Relaxed crystal structures

Tm3RhGe2 (Pnma), relaxed in r2SCAN:
{"group": "Pnma", "cell": {"a": 11.491, "b": 4.141, "c": 11.023}, "sites": [["Tm", "4c", 0.0531, 0.25, 0.1291], ["Tm", "4c", 0.2279, 0.25, 0.7976], ["Tm", "4c", 0.3787, 0.25, 0.0531], ["Rh", "4c", 0.13, 0.25, 0.3709], ["Ge", "4c", 0.3131, 0.25, 0.5027], ["Ge", "4c", 0.4957, 0.25, 0.8102]]}

Ce2Co3Ge5 (Ibam), relaxed in r2SCAN:
{"group": "Ibam", "cell": {"a": 9.712, "b": 11.704, "c": 5.875}, "sites": [["Ce", "8j", 0.2379, 0.3671, 0], ["Co", "4a", 0, 0, 0.25], ["Co", "8j", 0.1107, 0.6365, 0], ["Ge", "4b", 0.5, 0, 0.25], ["Ge", "8g", 0, 0.2364, 0.25], ["Ge", "8j", 0.1554, 0.1002, 0]]}
